Relaxed structures from a DFT study of these cases:
- RuO4 adsorbed on α-cristobalite SiO2(101) with 4.9 NH2 per nm²
- the reaction N-H* + RuO4 → N-RuO3(OH)* on α-cristobalite SiO2(101) with 4.9 NH2 per nm²

They can include metastable forms and reference structures, such as a clean host or a free molecule. Learned potentials proposed many of the starting structures, and made any amorphous part.

A slab (H24N8O60RuSi32), relaxed in r2SCAN+rVV10 with the first 40 atoms held:
125
Lattice="12.8567 0 0 -2.0524 12.6918 0 0 0 27.5" pbc="T T F"
H 7.08 2.814 6
H 3.353 5.987 6
H -0.375 9.16 6
H 8.755 12.333 6
H 1.73 0.184 6.474
H 10.859 3.357 6.474
H 7.132 6.53 6.474
H 3.405 9.703 6.474
O 5.86 1.102 7.332
O 2.133 4.275 7.332
O 11.262 7.448 7.332
O 7.535 10.621 7.332
Si 6.589 2.542 7.355
Si 2.862 5.715 7.355
Si -0.866 8.888 7.355
Si 8.264 12.061 7.355
Si 2.254 0.294 7.843
O 9.266 0.518 7.774
Si 11.383 3.467 7.843
O 5.539 3.691 7.774
Si 7.656 6.64 7.843
O 1.812 6.864 7.774
Si 3.929 9.813 7.843
O 10.942 10.037 7.774
O 0 2.816 7.898
O 9.129 5.989 7.898
O 5.402 9.162 7.898
O 1.675 12.335 7.898
Si 5.232 0.017 8.345
O 2.383 1.84 8.29
Si 1.505 3.19 8.345
O 11.512 5.013 8.29
Si 10.634 6.363 8.345
O 7.785 8.186 8.29
Si 6.907 9.536 8.345
O 4.058 11.358 8.29
O 7.806 2.577 8.414
O 4.078 5.75 8.414
O 0.351 8.923 8.414
O 9.48 12.096 8.414
Si 9.102 1.719 8.849
Si 5.375 4.891 8.848
Si 1.651 8.067 8.848
O 10.409 2.671 8.867
O 6.681 5.844 8.866
O 2.953 9.021 8.864
Si 10.778 11.238 8.853
O -0.774 12.193 8.866
O 5.266 0.656 9.823
O 1.54 3.815 9.835
O 10.682 6.985 9.835
O 6.936 10.175 9.823
O 8.881 1.151 10.344
O 5.16 4.306 10.337
O 1.454 7.494 10.343
O 10.58 10.671 10.354
Si 4.688 0.413 11.304
O 0.204 2.123 11.327
Si 0.967 3.548 11.315
O 9.326 5.287 11.296
Si 10.07 6.724 11.301
O 5.551 8.515 11.31
Si 6.341 9.926 11.299
O 1.855 11.687 11.33
O 3.662 1.603 11.672
O -0.067 4.724 11.711
O 9.028 7.903 11.653
O 5.315 11.113 11.67
Si 9.482 1.286 11.838
Si 5.744 4.491 11.833
Si 2.023 7.665 11.847
O 10.96 0.645 11.895
O 7.223 3.856 11.932
Si -1.705 10.807 11.861
O 3.491 7.011 11.98
O -0.224 10.179 11.965
O 5.87 6.046 12.24
O 9.606 2.839 12.294
Si 8.74 4.203 12.35
O 2.142 9.215 12.292
O -1.601 12.352 12.339
O 5.897 0.444 12.372
Si 12.461 1.038 12.369
O 2.155 3.584 12.409
O 11.252 6.747 12.412
Si 5.017 7.416 12.372
O 7.556 9.933 12.364
Si 1.294 10.592 12.382
Si 3.476 2.734 12.823
Si -0.281 5.902 12.801
O 1.006 6.886 12.836
Si 8.846 9.05 12.793
Si 5.136 12.257 12.812
O 8.523 0.483 12.859
O 4.773 3.706 12.862
O 10.166 9.992 12.857
N -0.267 1.706 13.939
N 5.269 8.041 13.935
N 1.498 11.246 13.943
N 8.836 4.788 13.976
H 12.178 2.625 14.065
H 8.657 5.786 14.092
H 5.037 9.012 14.123
H 1.311 12.236 14.078
N -0.566 5.186 14.337
N 8.603 8.313 14.313
N 4.881 11.549 14.34
N 3.25 2.03 14.355
H 9.746 4.597 14.39
H 7.624 8.165 14.543
O 7.209 2.536 14.556
H 3.905 11.438 14.594
H 12.313 1.113 14.71
H 2.293 1.939 14.671
H 5.055 7.454 14.728
H 1.167 10.718 14.737
H 0.242 4.741 14.755
H 11.876 5.798 15.028
H 3.879 2.243 15.114
O 6.323 5.191 15.082
H 9.102 8.683 15.106
H 5.417 11.898 15.119
Ru 7.002 3.766 15.691
O 5.821 3.161 16.741
O 8.366 4.026 16.654

A slab (H24N8O60RuSi32), relaxed in r2SCAN+rVV10 with the first 40 atoms held:
125
Lattice="12.8567 0 0 -2.0524 12.6918 0 0 0 27.5" pbc="T T F"
H 7.08 2.814 6
H 3.353 5.987 6
H -0.375 9.16 6
H 8.755 12.333 6
H 1.73 0.184 6.474
H 10.859 3.357 6.474
H 7.132 6.53 6.474
H 3.405 9.703 6.474
O 5.86 1.102 7.332
O 2.133 4.275 7.332
O 11.262 7.448 7.332
O 7.535 10.621 7.332
Si 6.589 2.542 7.355
Si 2.862 5.715 7.355
Si -0.866 8.888 7.355
Si 8.264 12.061 7.355
Si 2.254 0.294 7.843
O 9.266 0.518 7.774
Si 11.383 3.467 7.843
O 5.539 3.691 7.774
Si 7.656 6.64 7.843
O 1.812 6.864 7.774
Si 3.929 9.813 7.843
O 10.942 10.037 7.774
O 0 2.816 7.898
O 9.129 5.989 7.898
O 5.402 9.162 7.898
O 1.675 12.335 7.898
Si 5.232 0.017 8.345
O 2.383 1.84 8.29
Si 1.505 3.19 8.345
O 11.512 5.013 8.29
Si 10.634 6.363 8.345
O 7.785 8.186 8.29
Si 6.907 9.536 8.345
O 4.058 11.358 8.29
O 7.806 2.577 8.414
O 4.078 5.75 8.414
O 0.351 8.923 8.414
O 9.48 12.096 8.414
Si 9.104 1.721 8.85
O 10.41 2.673 8.865
Si 5.375 4.892 8.85
O 6.681 5.844 8.866
Si 1.648 8.065 8.852
O 2.954 9.018 8.865
Si 10.778 11.238 8.851
O -0.774 12.192 8.866
O 5.269 0.646 9.829
O 1.541 3.819 9.828
O 10.67 6.993 9.828
O 6.944 10.17 9.825
O 5.161 4.322 10.347
O 10.57 10.67 10.35
O 8.901 1.169 10.354
O 1.441 7.499 10.351
Si 4.659 0.407 11.299
O 0.153 2.17 11.33
Si 0.936 3.586 11.3
O 9.319 5.313 11.327
Si 10.07 6.746 11.301
O 5.564 8.507 11.317
Si 6.339 9.927 11.295
O 1.823 11.684 11.318
O 3.64 1.61 11.643
O -0.084 4.789 11.641
O 5.312 11.122 11.64
O 9.035 7.935 11.652
Si 9.458 1.325 11.864
Si 5.731 4.486 11.851
Si 2.009 7.665 11.857
Si -1.721 10.831 11.857
O 10.934 0.689 11.988
O 7.203 3.835 11.957
O 3.482 7.02 11.971
O -0.248 10.188 11.977
O 5.844 6.037 12.295
O 2.118 9.217 12.303
O -1.616 12.383 12.305
O 5.845 0.413 12.397
Si 12.458 1.076 12.388
O 9.554 2.868 12.352
O 2.131 3.601 12.389
Si 8.709 4.256 12.392
O 11.259 6.77 12.396
Si 5.003 7.419 12.377
O 7.535 9.944 12.381
Si 1.271 10.596 12.384
O 8.465 0.514 12.849
Si 3.441 2.737 12.797
Si -0.282 5.911 12.801
Si 8.841 9.075 12.795
Si 5.107 12.247 12.796
O 4.745 3.698 12.866
O 1.02 6.875 12.868
O 10.146 10.034 12.863
N 8.83 4.962 13.943
N 5.216 8.08 13.939
N 1.478 11.263 13.942
N -0.164 1.728 13.95
H 8.849 5.978 14.012
H -0.352 2.712 14.12
H 5.003 9.067 14.06
H 1.291 12.255 14.064
N 3.201 2.002 14.316
N -0.512 5.168 14.316
N 8.602 8.34 14.316
N 4.87 11.52 14.316
H 2.235 1.927 14.613
H 11.391 5.03 14.624
H 7.628 8.215 14.574
H 8.225 4.592 14.662
H 4.857 7.555 14.724
H 1.12 10.745 14.731
H 3.918 11.468 14.654
H 12.455 1.166 14.754
H 3.81 2.248 15.08
H 0.094 5.404 15.084
H 9.148 8.665 15.099
H 5.546 11.631 15.053
O 8.029 2.297 15.239
O 10.105 0.471 15.26
O 10.582 3.089 15.888
Ru 9.459 1.839 16.005
O 9.144 1.505 17.627

A slab (H24N8O60RuSi32), relaxed in r2SCAN+rVV10 with the first 40 atoms held:
125
Lattice="12.8567 0 0 -2.0524 12.6918 0 0 0 27.5" pbc="T T F"
H 7.08 2.814 6
H 3.353 5.987 6
H -0.375 9.16 6
H 8.755 12.333 6
H 1.73 0.184 6.474
H 10.859 3.357 6.474
H 7.132 6.53 6.474
H 3.405 9.703 6.474
O 5.86 1.102 7.332
O 2.133 4.275 7.332
O 11.262 7.448 7.332
O 7.535 10.621 7.332
Si 6.589 2.542 7.355
Si 2.862 5.715 7.355
Si -0.866 8.888 7.355
Si 8.264 12.061 7.355
Si 2.254 0.294 7.843
O 9.266 0.518 7.774
Si 11.383 3.467 7.843
O 5.539 3.691 7.774
Si 7.656 6.64 7.843
O 1.812 6.864 7.774
Si 3.929 9.813 7.843
O 10.942 10.037 7.774
O 0 2.816 7.898
O 9.129 5.989 7.898
O 5.402 9.162 7.898
O 1.675 12.335 7.898
Si 5.232 0.017 8.345
O 2.383 1.84 8.29
Si 1.505 3.19 8.345
O 11.512 5.013 8.29
Si 10.634 6.363 8.345
O 7.785 8.186 8.29
Si 6.907 9.536 8.345
O 4.058 11.358 8.29
O 7.806 2.577 8.414
O 4.078 5.75 8.414
O 0.351 8.923 8.414
O 9.48 12.096 8.414
Si 9.104 1.721 8.849
O 10.409 2.673 8.866
Si 5.376 4.892 8.853
O 6.68 5.847 8.866
Si 1.648 8.065 8.85
O 2.954 9.018 8.866
Si 10.779 11.238 8.852
O -0.774 12.192 8.866
O 5.257 0.659 9.821
O 1.547 3.832 9.821
O 10.671 6.991 9.827
O 6.929 10.174 9.829
O 8.904 1.149 10.346
O 1.435 7.498 10.348
O 5.177 4.324 10.354
O 10.584 10.668 10.353
Si 4.67 0.408 11.297
O 0.207 2.156 11.324
Si 0.961 3.587 11.298
O 9.304 5.326 11.332
Si 10.079 6.745 11.303
O 5.587 8.488 11.32
Si 6.351 9.914 11.31
O 1.86 11.671 11.328
O 3.637 1.59 11.669
O -0.078 4.77 11.652
O 9.055 7.943 11.654
O 5.315 11.083 11.717
Si 9.496 1.305 11.843
Si 2.019 7.65 11.848
O 10.975 0.672 11.94
Si 5.754 4.476 11.859
O 3.494 7.002 11.934
Si -1.697 10.826 11.858
O 7.23 3.84 11.964
O -0.223 10.182 11.976
O 9.59 2.851 12.309
O 5.86 6.026 12.315
O 2.139 9.199 12.305
O -1.584 12.376 12.308
O 5.887 0.438 12.354
Si 12.488 1.07 12.377
O 2.166 3.625 12.371
Si 8.748 4.232 12.392
O 11.282 6.774 12.382
Si 5.007 7.399 12.367
O 7.556 9.94 12.385
Si 1.298 10.583 12.386
O 8.528 0.483 12.845
Si 3.453 2.737 12.807
Si -0.272 5.904 12.801
Si 8.864 9.075 12.802
Si 5.13 12.279 12.805
O 4.766 3.687 12.872
O 1.039 6.858 12.866
O 10.171 10.032 12.868
N -0.175 1.73 13.938
N 8.97 4.887 13.949
N 5.177 8.063 13.937
N 1.512 11.241 13.949
H -0.354 2.724 14.062
H 8.749 5.865 14.106
H 4.839 9.013 14.05
H 1.335 12.235 14.075
N 3.198 2.008 14.329
N -0.518 5.174 14.321
N 8.608 8.351 14.324
N 4.814 11.726 14.381
H 2.215 1.839 14.529
O 6.721 2.08 14.51
H 11.368 5.078 14.597
H 7.64 8.262 14.608
H 3.864 11.483 14.634
H 12.319 1.215 14.727
H 4.853 7.501 14.712
H 1.128 10.728 14.73
H 8.768 4.336 14.771
H 5.513 11.411 15.031
H 3.645 2.427 15.132
H 0.064 5.445 15.097
H 9.206 8.591 15.098
Ru 6.738 2.23 16.181
O 8.008 3.251 16.633
O 5.256 2.854 16.705
O 6.973 0.691 16.828

A slab (H24N8O60RuSi32), relaxed in r2SCAN+rVV10 with the first 40 atoms held:
125
Lattice="12.8567 0 0 -2.0524 12.6918 0 0 0 27.5" pbc="T T F"
H 7.08 2.814 6
H 3.353 5.987 6
H -0.375 9.16 6
H 8.755 12.333 6
H 1.73 0.184 6.474
H 10.859 3.357 6.474
H 7.132 6.53 6.474
H 3.405 9.703 6.474
O 5.86 1.102 7.332
O 2.133 4.275 7.332
O 11.262 7.448 7.332
O 7.535 10.621 7.332
Si 6.589 2.542 7.355
Si 2.862 5.715 7.355
Si -0.866 8.888 7.355
Si 8.264 12.061 7.355
Si 2.254 0.294 7.843
O 9.266 0.518 7.774
Si 11.383 3.467 7.843
O 5.539 3.691 7.774
Si 7.656 6.64 7.843
O 1.812 6.864 7.774
Si 3.929 9.813 7.843
O 10.942 10.037 7.774
O 0 2.816 7.898
O 9.129 5.989 7.898
O 5.402 9.162 7.898
O 1.675 12.335 7.898
Si 5.232 0.017 8.345
O 2.383 1.84 8.29
Si 1.505 3.19 8.345
O 11.512 5.013 8.29
Si 10.634 6.363 8.345
O 7.785 8.186 8.29
Si 6.907 9.536 8.345
O 4.058 11.358 8.29
O 7.806 2.577 8.414
O 4.078 5.75 8.414
O 0.351 8.923 8.414
O 9.48 12.096 8.414
Si 5.374 4.891 8.848
Si 10.778 11.24 8.846
Si 9.103 1.719 8.85
O 10.407 2.674 8.866
O 6.681 5.842 8.866
Si 1.651 8.065 8.855
O 2.954 9.02 8.865
O -0.774 12.192 8.865
O 5.268 0.651 9.826
O 1.543 3.82 9.827
O 10.635 6.984 9.84
O 6.966 10.172 9.823
O 8.899 1.147 10.346
O 5.146 4.309 10.336
O 10.571 10.667 10.339
O 1.471 7.505 10.363
Si 4.661 0.426 11.299
O 0.147 2.185 11.335
Si 0.943 3.592 11.303
Si 10.068 6.729 11.327
O 5.642 8.449 11.279
Si 6.353 9.9 11.284
O 1.829 11.701 11.331
O 9.304 5.304 11.359
O 3.649 1.628 11.648
O -0.067 4.804 11.642
O 5.291 11.07 11.616
Si 5.742 4.471 11.83
O 9.042 7.905 11.751
Si -1.715 10.851 11.84
Si 9.467 1.28 11.855
O 7.209 3.807 11.905
Si 2.018 7.687 11.877
O 10.946 0.651 11.961
O 3.497 7.061 12.04
O -0.247 10.196 11.961
O 5.883 6.027 12.246
O 9.567 2.826 12.33
O 2.113 9.238 12.319
O -1.585 12.404 12.273
O 5.873 0.444 12.376
Si 12.458 1.077 12.384
O 2.136 3.611 12.392
Si 8.711 4.197 12.382
O 11.275 6.771 12.401
Si 5.04 7.409 12.37
O 7.527 9.963 12.394
Si 1.262 10.615 12.392
Si 5.1 12.219 12.743
O 8.472 0.456 12.831
Si 3.447 2.752 12.808
Si -0.267 5.915 12.809
Si 8.837 9.108 12.818
O 10.133 10.079 12.838
O 4.757 3.708 12.864
O 1.031 6.885 12.879
N 5.187 8.127 13.919
N 1.451 11.287 13.947
N -0.205 1.717 13.951
N 8.838 4.825 13.971
H -0.405 2.704 14.088
H 8.352 5.7 14.136
H 1.219 12.269 14.074
H 4.959 10.437 14.214
N 3.202 2.021 14.323
N -0.518 5.178 14.322
H 6.136 8.139 14.286
N 4.779 11.444 14.265
N 8.506 8.452 14.366
H 3.786 11.53 14.493
H 2.24 1.942 14.63
H 11.376 5.093 14.626
H 4.559 7.786 14.634
H 12.302 1.181 14.733
H 8.61 4.179 14.716
H 1.142 10.753 14.746
H 9.248 7.89 14.766
H 8.233 9.152 15.048
H 3.832 2.213 15.084
H 0.103 5.372 15.09
O 7.23 11.305 15.328
O 7.602 0.927 15.667
Ru 6.075 12.125 16.269
O 4.852 11.143 16.91
O 6.971 12.566 17.637

A slab (H24N8O60RuSi32), relaxed in r2SCAN+rVV10 with the first 40 atoms held:
125
Lattice="12.8567 0 0 -2.0524 12.6918 0 0 0 27.5" pbc="T T F"
H 7.08 2.814 6
H 3.353 5.987 6
H -0.375 9.16 6
H 8.755 12.333 6
H 1.73 0.184 6.474
H 10.859 3.357 6.474
H 7.132 6.53 6.474
H 3.405 9.703 6.474
O 5.86 1.102 7.332
O 2.133 4.275 7.332
O 11.262 7.448 7.332
O 7.535 10.621 7.332
Si 6.589 2.542 7.355
Si 2.862 5.715 7.355
Si -0.866 8.888 7.355
Si 8.264 12.061 7.355
Si 2.254 0.294 7.843
O 9.266 0.518 7.774
Si 11.383 3.467 7.843
O 5.539 3.691 7.774
Si 7.656 6.64 7.843
O 1.812 6.864 7.774
Si 3.929 9.813 7.843
O 10.942 10.037 7.774
O 0 2.816 7.898
O 9.129 5.989 7.898
O 5.402 9.162 7.898
O 1.675 12.335 7.898
Si 5.232 0.017 8.345
O 2.383 1.84 8.29
Si 1.505 3.19 8.345
O 11.512 5.013 8.29
Si 10.634 6.363 8.345
O 7.785 8.186 8.29
Si 6.907 9.536 8.345
O 4.058 11.358 8.29
O 7.806 2.577 8.414
O 4.078 5.75 8.414
O 0.351 8.923 8.414
O 9.48 12.096 8.414
Si 10.779 11.24 8.847
Si 9.102 1.718 8.853
O 10.407 2.673 8.866
Si 5.375 4.892 8.85
O 6.681 5.845 8.867
Si 1.65 8.065 8.852
O 2.954 9.019 8.865
O -0.773 12.193 8.865
O 5.28 0.656 9.823
O 1.544 3.819 9.827
O 10.639 6.998 9.833
O 6.95 10.172 9.821
O 5.158 4.327 10.348
O 10.577 10.665 10.341
O 8.898 1.146 10.351
O 1.458 7.496 10.353
Si 4.694 0.41 11.301
O 0.191 2.145 11.333
Si 0.956 3.569 11.304
O 9.315 5.304 11.334
Si 10.074 6.733 11.319
O 5.61 8.503 11.341
Si 6.358 9.937 11.296
O 1.888 11.671 11.324
O 5.326 11.125 11.639
O 3.658 1.597 11.652
O -0.072 4.761 11.657
O 9.028 7.889 11.75
Si 5.747 4.473 11.846
Si -1.676 10.821 11.833
O 10.964 0.651 11.935
Si 9.485 1.283 11.853
O 7.221 3.819 11.92
Si 2.038 7.654 11.856
O -0.198 10.186 11.918
O 3.517 7.016 11.966
O 9.592 2.835 12.312
O 5.876 6.021 12.307
O 2.149 9.201 12.313
O -1.584 12.366 12.301
O 5.892 0.441 12.385
Si 12.474 1.051 12.383
O 2.158 3.598 12.383
Si 8.733 4.202 12.365
O 11.29 6.763 12.383
Si 5.037 7.408 12.387
O 7.575 9.988 12.361
Si 1.308 10.586 12.375
Si 3.46 2.727 12.803
Si -0.259 5.9 12.801
Si 8.861 9.117 12.804
O 10.22 9.988 12.83
Si 5.13 12.246 12.805
O 8.507 0.489 12.87
O 4.771 3.682 12.868
O 1.052 6.851 12.863
N -0.199 1.71 13.946
N 8.889 4.842 13.949
N 1.478 11.249 13.937
N 5.252 8.06 13.953
H -0.383 2.702 14.068
H 8.442 5.739 14.098
H 5.033 9.046 14.079
H 1.279 12.239 14.058
N 3.203 1.997 14.32
N -0.513 5.181 14.325
N 4.841 11.513 14.306
N 8.534 8.657 14.421
H 2.234 1.908 14.604
H 11.377 5.095 14.614
H 7.588 8.316 14.575
H 3.876 11.425 14.598
O 8.884 11.706 14.627
H 12.28 1.189 14.725
H 8.64 4.222 14.708
H 4.896 7.533 14.738
H 1.113 10.727 14.721
H 9.216 8.106 14.923
H 3.802 2.23 15.095
H 0.086 5.427 15.097
H 5.489 11.542 15.074
Ru 8.647 11.041 16.157
O 7.102 10.381 16.337
O 9.879 9.981 16.608
O 8.735 12.343 17.227

A slab (H24N8O60RuSi32), relaxed in r2SCAN+rVV10 with the first 40 atoms held:
125
Lattice="12.8567 0 0 -2.0524 12.6918 0 0 0 27.5" pbc="T T F"
H 7.08 2.814 6
H 3.353 5.987 6
H -0.375 9.16 6
H 8.755 12.333 6
H 1.73 0.184 6.474
H 10.859 3.357 6.474
H 7.132 6.53 6.474
H 3.405 9.703 6.474
O 5.86 1.102 7.332
O 2.133 4.275 7.332
O 11.262 7.448 7.332
O 7.535 10.621 7.332
Si 6.589 2.542 7.355
Si 2.862 5.715 7.355
Si -0.866 8.888 7.355
Si 8.264 12.061 7.355
Si 2.254 0.294 7.843
O 9.266 0.518 7.774
Si 11.383 3.467 7.843
O 5.539 3.691 7.774
Si 7.656 6.64 7.843
O 1.812 6.864 7.774
Si 3.929 9.813 7.843
O 10.942 10.037 7.774
O 0 2.816 7.898
O 9.129 5.989 7.898
O 5.402 9.162 7.898
O 1.675 12.335 7.898
Si 5.232 0.017 8.345
O 2.383 1.84 8.29
Si 1.505 3.19 8.345
O 11.512 5.013 8.29
Si 10.634 6.363 8.345
O 7.785 8.186 8.29
Si 6.907 9.536 8.345
O 4.058 11.358 8.29
O 7.806 2.577 8.414
O 4.078 5.75 8.414
O 0.351 8.923 8.414
O 9.48 12.096 8.414
Si 10.779 11.24 8.848
Si 9.103 1.718 8.853
O 10.407 2.673 8.866
Si 5.375 4.892 8.851
O 6.681 5.845 8.866
Si 1.65 8.065 8.853
O 2.954 9.019 8.866
O -0.773 12.193 8.866
O 5.275 0.66 9.82
O 1.542 3.82 9.827
O 10.655 6.998 9.83
O 6.931 10.179 9.821
O 5.163 4.327 10.349
O 10.579 10.668 10.345
O 8.905 1.149 10.353
O 1.456 7.495 10.354
Si 4.69 0.415 11.298
O 0.175 2.156 11.33
Si 0.951 3.574 11.303
O 9.311 5.321 11.329
Si 10.079 6.745 11.312
O 5.59 8.497 11.328
Si 6.345 9.927 11.297
O 1.886 11.675 11.324
O 3.65 1.597 11.651
O -0.073 4.771 11.655
O 9.046 7.918 11.714
O 5.31 11.107 11.672
Si 5.747 4.478 11.849
Si -1.683 10.825 11.841
Si 9.485 1.302 11.857
O 7.222 3.83 11.936
Si 2.032 7.654 11.858
O -0.205 10.192 11.937
O 10.961 0.667 11.963
O 3.507 7.011 11.977
O 9.591 2.853 12.31
O 5.868 6.026 12.309
O 2.145 9.204 12.308
O -1.586 12.372 12.303
O 5.897 0.455 12.37
Si 12.479 1.061 12.39
O 2.155 3.602 12.38
Si 8.735 4.224 12.37
O 11.287 6.769 12.385
Si 5.027 7.41 12.388
O 7.563 9.96 12.354
Si 1.307 10.59 12.376
Si 3.456 2.73 12.8
Si -0.264 5.904 12.803
Si 8.86 9.111 12.805
O 10.205 10.008 12.846
Si 5.13 12.257 12.807
O 8.496 0.514 12.871
O 4.768 3.684 12.867
O 1.044 6.86 12.869
N -0.154 1.712 13.948
N 8.909 4.874 13.945
N 5.243 8.072 13.949
N 1.499 11.25 13.938
H -0.376 2.69 14.108
H 8.556 5.815 14.077
H 5.071 9.067 14.073
H 1.322 12.243 14.062
N 3.209 1.998 14.319
N -0.52 5.18 14.325
N 4.875 11.532 14.332
N 8.544 8.557 14.381
H 3.893 11.36 14.53
O 8.409 11.598 14.499
H 2.238 1.901 14.591
H 11.368 5.085 14.605
H 7.595 8.313 14.634
H 8.606 4.293 14.715
H 4.866 7.562 14.735
H 1.131 10.735 14.725
H 12.505 1.158 14.769
H 9.243 8.247 15.033
H 3.786 2.275 15.097
H 0.072 5.428 15.1
H 5.317 11.961 15.133
Ru 8.414 11.764 16.168
O 11.777 0.041 16.623
O 6.957 12.456 16.674
O 8.578 10.22 16.824

A slab (H24N8O56Si32), relaxed in r2SCAN+rVV10 with the first 40 atoms held:
120
Lattice="12.8567 0 0 -2.0524 12.6918 0 0 0 27.5" pbc="T T F"
H 7.08 2.814 6
H 3.353 5.987 6
H -0.375 9.16 6
H 8.755 12.333 6
H 1.73 0.184 6.474
H 10.859 3.357 6.474
H 7.132 6.53 6.474
H 3.405 9.703 6.474
O 5.86 1.102 7.332
O 2.133 4.275 7.332
O 11.262 7.448 7.332
O 7.535 10.621 7.332
Si 6.589 2.542 7.355
Si 2.862 5.715 7.355
Si -0.866 8.888 7.355
Si 8.264 12.061 7.355
Si 2.254 0.294 7.843
O 9.266 0.518 7.774
Si 11.383 3.467 7.843
O 5.539 3.691 7.774
Si 7.656 6.64 7.843
O 1.812 6.864 7.774
Si 3.929 9.813 7.843
O 10.942 10.037 7.774
O 0 2.816 7.898
O 9.129 5.989 7.898
O 5.402 9.162 7.898
O 1.675 12.335 7.898
Si 5.232 0.017 8.345
O 2.383 1.84 8.29
Si 1.505 3.19 8.345
O 11.512 5.013 8.29
Si 10.634 6.363 8.345
O 7.785 8.186 8.29
Si 6.907 9.536 8.345
O 4.058 11.358 8.29
O 7.806 2.577 8.414
O 4.078 5.75 8.414
O 0.351 8.923 8.414
O 9.48 12.096 8.414
Si 9.102 1.719 8.85
Si 1.65 8.067 8.846
O 10.41 2.669 8.866
Si 5.376 4.892 8.853
O 6.68 5.846 8.865
O 2.954 9.021 8.865
Si 10.778 11.238 8.852
O -0.774 12.192 8.866
O 5.272 0.654 9.824
O 1.539 3.813 9.834
O 10.672 6.99 9.834
O 6.94 10.172 9.823
O 8.882 1.145 10.343
O 1.451 7.492 10.34
O 5.165 4.328 10.352
O 10.577 10.671 10.352
Si 4.681 0.406 11.298
O 0.19 2.122 11.322
Si 0.957 3.546 11.309
O 9.303 5.284 11.268
Si 10.055 6.713 11.3
O 5.575 8.5 11.322
Si 6.349 9.921 11.298
O 1.852 11.679 11.319
O 3.653 1.597 11.655
O -0.073 4.725 11.701
O 9.022 7.898 11.673
O 5.321 11.111 11.659
Si 9.475 1.299 11.839
Si 2.019 7.661 11.843
O 10.946 0.64 11.915
Si 5.747 4.486 11.856
Si -1.707 10.809 11.858
O 7.221 3.85 11.95
O 3.489 7.01 11.975
O -0.226 10.179 11.961
O 9.612 2.849 12.279
O 5.852 6.035 12.311
O 2.139 9.211 12.291
O -1.605 12.355 12.336
O 5.881 0.429 12.378
Si 12.452 1.039 12.369
O 2.146 3.579 12.403
Si 8.743 4.217 12.368
O 11.244 6.736 12.406
Si 5.009 7.417 12.385
O 7.56 9.941 12.367
Si 1.292 10.588 12.375
Si 3.464 2.725 12.808
Si -0.287 5.898 12.794
O 1.003 6.881 12.83
Si 8.848 9.055 12.801
Si 5.132 12.252 12.801
O 8.497 0.51 12.862
O 4.763 3.688 12.867
O 10.17 9.994 12.858
N -0.261 1.71 13.939
N 5.218 8.086 13.941
N 1.498 11.246 13.937
N 8.865 4.796 13.961
H 12.195 2.636 14.058
H 8.608 5.76 14.142
H 5.048 9.082 14.061
H 1.302 12.235 14.066
N 3.218 1.999 14.331
N -0.548 5.182 14.334
N 8.598 8.359 14.338
N 4.883 11.524 14.324
H 9.753 4.602 14.405
H 2.254 1.918 14.632
H 7.621 8.219 14.575
H 3.907 11.418 14.581
H 12.297 1.123 14.706
H 4.855 7.577 14.733
H 1.151 10.719 14.725
H 0.28 4.785 14.76
H 11.857 5.78 15.014
H 3.835 2.223 15.094
H 9.104 8.741 15.12
H 5.431 11.848 15.105
